Relaxed crystal structures

Rb2LiCeF6 (Fm-3m), relaxed in r2SCAN+U:
{"group": "Fm-3m", "cell": {"a": 8.716}, "sites": [["Rb", "8c", 0.25, 0.25, 0.25], ["Li", "4a", 0, 0, 0], ["Ce", "4b", 0.5, 0.5, 0.5], ["F", "24e", 0.238, 0, 0]]}

Cs2NaCeF6 (Fm-3m), relaxed in HSE06:
{"group": "Fm-3m", "cell": {"a": 9.308}, "sites": [["Cs", "8c", 0.25, 0.25, 0.25], ["Na", "4a", 0, 0, 0], ["Ce", "4b", 0.5, 0.5, 0.5], ["F", "24e", 0.2537, 0, 0]]}

Rb2AgCeF6 (Fm-3m), relaxed in r2SCAN+U:
{"group": "Fm-3m", "cell": {"a": 9.338}, "sites": [["Rb", "8c", 0.25, 0.25, 0.25], ["Ag", "4a", 0, 0, 0], ["Ce", "4b", 0.5, 0.5, 0.5], ["F", "24e", 0.2566, 0, 0]]}

K3CeF6 (Fm-3m), relaxed in r2SCAN+U:
{"group": "Fm-3m", "cell": {"a": 9.528}, "sites": [["K", "8c", 0.25, 0.25, 0.25], ["K", "4a", 0, 0, 0], ["Ce", "4b", 0.5, 0.5, 0.5], ["F", "24e", 0.2614, 0, 0]]}

Fr2LiCeF6 (Fm-3m), relaxed in r2SCAN+U:
{"group": "Fm-3m", "cell": {"a": 9.07}, "sites": [["Fr", "8c", 0.25, 0.25, 0.25], ["Li", "4a", 0, 0, 0], ["Ce", "4b", 0.5, 0.5, 0.5], ["F", "24e", 0.2448, 0, 0]]}

Cs2NaCeF6 (R-3m), relaxed in r2SCAN+U:
{"group": "R-3m", "cell": {"a": 6.558, "c": 33.296}, "sites": [["Cs", "6c", 0, 0, 0.1225], ["Cs", "6c", 0, 0, 0.2774], ["Na", "6c", 0, 0, 0.4044], ["Ce", "3a", 0, 0, 0], ["Ce", "3b", 0, 0, 0.5], ["F", "18h", 0.1555, 0.8445, 0.4564], ["F", "18h", 0.1729, 0.8271, 0.6248]]}

Cs2NaCeF6 (P-3m1), relaxed in r2SCAN+U:
{"group": "P-3m1", "cell": {"a": 6.557, "c": 16.293}, "sites": [["Cs", "2c", 0, 0, 0.2488], ["Cs", "2d", "1/3", "2/3", 0.8867], ["Cs", "2d", "1/3", "2/3", 0.5896], ["Na", "1b", 0, 0, 0.5], ["Na", "2d", "1/3", "2/3", 0.1465], ["Ce", "1a", 0, 0, 0], ["Ce", "2d", "1/3", "2/3", 0.3434], ["F", "6i", 0.161, 0.839, 0.085], ["F", "6i", 0.4877, 0.5123, 0.2523], ["F", "6i", 0.1651, 0.8349, 0.4196]]}
